Relaxed crystal structures

CuInO3 (Pnma), relaxed in r2SCAN+U:
{"group": "Pnma", "cell": {"a": 5.352, "b": 7.521, "c": 5.128}, "sites": [["In", "4c", 0.0656, 0.25, 0.9761], ["Cu", "4b", 0, 0, 0.5], ["O", "4c", 0.4452, 0.25, 0.1252], ["O", "8d", 0.3013, 0.0665, 0.6947]]}

CuInTc2O6 (R3), relaxed in r2SCAN+U:
{"group": "R3", "cell": {"a": 5.307, "c": 13.806}, "sites": [["Tc", "3a", 0, 0, 0], ["Tc", "3a", 0, 0, 0.5005], ["Cu", "3a", 0, 0, 0.2541], ["In", "3a", 0, 0, 0.7856], ["O", "9b", 0.0461, 0.3356, 0.0807], ["O", "9b", 0.6545, 0.9428, 0.5767]]}

CuFeO2 (I41/amd), relaxed in r2SCAN+U:
{"group": "I4_1/amd", "origin": 1, "cell": {"a": 4.1, "c": 9.706}, "sites": [["Fe", "4a", 0, 0, 0], ["Cu", "4b", 0, 0, 0.5], ["O", "8e", 0, 0, 0.2087]]}

CuFeO2 (P41212), relaxed in r2SCAN+U:
{"group": "P4_12_12", "cell": {"a": 5.468, "c": 6.659}, "sites": [["Fe", "4a", 0.3384, 0.3384, 0], ["Cu", "4a", 0.7298, 0.7298, 0], ["O", "8b", 0.2033, 0.1792, 0.2244]]}

YCuO3 (R-3c), relaxed in r2SCAN+U:
{"group": "R-3c", "cell": {"a": 5.424, "c": 12.565}, "sites": [["Y", "6a", 0, 0, 0.25], ["Cu", "6b", 0, 0, 0], ["O", "18e", 0.4112, 0, 0.25]]}

CuScO3 (R3c), relaxed in r2SCAN+U:
{"group": "R3c", "cell": {"a": 5.15, "c": 13.656}, "sites": [["Cu", "6a", 0, 0, 0], ["Sc", "6a", 0, 0, 0.2927], ["O", "18b", 0.0511, 0.3544, 0.0716]]}

LuCuO3 (R3c), relaxed in r2SCAN+U:
{"group": "R3c", "cell": {"a": 5.332, "c": 13.194}, "sites": [["Cu", "6a", 0, 0, 0], ["Lu", "6a", 0, 0, 0.2766], ["O", "18b", 0.0739, 0.3488, 0.0744]]}

CuInO3 (Pnma), relaxed in HSE06:
{"group": "Pnma", "cell": {"a": 5.325, "b": 7.52, "c": 5.113}, "sites": [["In", "4c", 0.0636, 0.25, 0.9761], ["Cu", "4b", 0, 0, 0.5], ["O", "4c", 0.4442, 0.25, 0.1252], ["O", "8d", 0.3007, 0.0671, 0.6956]]}

CuFeO2 (P41212), relaxed in HSE06:
{"group": "P4_12_12", "cell": {"a": 5.83, "c": 6.465}, "sites": [["Fe", "4a", 0.322, 0.322, 0], ["Cu", "4a", 0.7845, 0.7845, 0], ["O", "8b", 0.2269, 0.1398, 0.2216]]}
